Relaxed structures: I4/mcm CoSn2(100) on Fm-3m HfO2(111)

2 cells of CoSn2(100) on 6 of HfO2(111), with [010] along [1-21]; the film is strained by −1.3% and −1.9% in the plane and +1.1% along its normal. The learned potential PET-MAD placed the film on the substrate, for up to three pairs of terminations. DFT then relaxed up to 6 Å on each side of the interface, with the rest of the substrate held and the rest of the film rigid, and the same atoms of each slab alone.

The strained slab of I4/mcm CoSn2(100) alone (16 Co and 32 Sn atoms), relaxed in r2SCAN+rVV10:
48
Lattice="0 6.1702 0 -10.6871 0 0 0 0 25.6" pbc="T T F"
Sn -6.366 1.241 6.901
Sn -1.022 1.242 6.903
Sn -9.039 4.16 6.903
Sn -3.693 4.16 6.902
Co -10.373 5.787 8.302
Co -7.703 5.787 8.301
Co -5.029 5.787 8.301
Co -2.359 5.787 8.302
Sn -9.038 1.725 8.862
Sn -3.694 1.726 8.862
Sn -6.366 3.679 8.858
Sn -1.023 3.68 8.863
Sn -6.366 0.715 10.198
Sn -1.022 0.714 10.199
Sn -9.037 4.69 10.2
Sn -3.695 4.69 10.2
Co -10.373 2.702 11.209
Co -7.7 2.703 11.209
Co -5.03 2.702 11.21
Co -2.357 2.704 11.209
Sn -9.036 0.643 12.272
Sn -3.693 0.643 12.272
Sn -6.364 4.764 12.272
Sn -1.02 4.764 12.272
Sn -6.364 1.679 13.335
Sn -1.02 1.679 13.335
Sn -9.036 3.728 13.335
Sn -3.693 3.728 13.335
Co -10.372 5.786 14.361
Co -7.7 5.789 14.361
Co -5.029 5.786 14.361
Co -2.356 5.789 14.361
Sn -9.038 1.612 15.379
Sn -3.694 1.612 15.379
Sn -6.367 3.792 15.383
Sn -1.023 3.792 15.383
Sn -6.367 0.587 16.737
Sn -1.023 0.587 16.737
Sn -9.039 4.817 16.733
Sn -3.696 4.817 16.733
Co -10.373 2.698 17.268
Co -7.707 2.7 17.269
Co -5.03 2.698 17.268
Co -2.363 2.7 17.269
Sn -9.039 1.064 18.673
Sn -3.695 1.064 18.673
Sn -6.365 4.331 18.668
Sn -1.022 4.331 18.668
